Crystal record: V3Mo4 (I4/mmm)

The starting structure is a guess, made by putting other elements into another crystal's structure, and relaxing or resizing it with learned potentials.

We optimised the atoms and lattice with plane-wave r2SCAN in our DFT code, keeping the symmetry. We then ran the hybrid HSE06 (our DFT code) on the result. For comparison we relaxed it with PBEsol (our DFT code) and the machine-learned potential MACE-MPA-0.

Computing times, on virtual CPUs of a shared AMD EPYC server
Method | k-points | One run
r2SCAN (our DFT code) | 11×11×11 | 61 s on 1 CPU
r2SCAN (VASP) | 11×11×11 | not given
PBEsol (our DFT code) | 11×11×11 | 39 s on 1 CPU
r2SCAN+SOC (our DFT code) | 11×11×11 | 95 s on 2 CPUs
HSE06 (our DFT code) | 10×10×10 | 46 s on 12 CPUs
MACE-MPA-0 | n/a | under 1 s on 1 CPU
One run is the wall time to compute the 7-atom cell from scratch, at fixed geometry with those k-points, plus any analysis of its bands, orbitals and charges, which differs between methods.

HSE06 tends to make a metal's bands too wide and its moments too large, so a GGA is often nearer to measurement. The density of states is a broadened average over interpolated bands, and can be 20% or more from the value at the Fermi level itself.

Formation energy (eV/atom): r2SCAN gives −0.137, PBEsol gives −0.132, MACE-MPA-0 gives −0.132
Volume per atom (Å³): r2SCAN gives 14.49, PBEsol gives 14.20, MACE-MPA-0 gives 14.74
Bulk modulus (GPa): PBEsol gives 249, MACE-MPA-0 gives 279
Density of states at E_F (states/eV per atom): r2SCAN gives 0.57, HSE06 gives 0.49, PBEsol gives 0.58
Shear modulus (GPa): PBEsol gives 89, MACE-MPA-0 gives 78
Debye temperature from elasticity (K): PBEsol gives 435, MACE-MPA-0 gives 411
Highest phonon at Γ (cm⁻¹): PBEsol gives 312, MACE-MPA-0 gives 300

It has no band gap in r2SCAN, and the states at the Fermi level are mainly V d and Mo d. It has none in HSE06 either.

At 0 K, PBEsol finds no imaginary vibration at the zone centre.

The crystal is tetragonal, I4/mmm (No. 139), with a = 3.072 Å, c = 21.498 Å. Its sites are V 2a (0, 0, 0), 4e (0, 0, 0.1415); Mo 4e (0, 0, 0.2863), 4e (0, 0, 0.4288).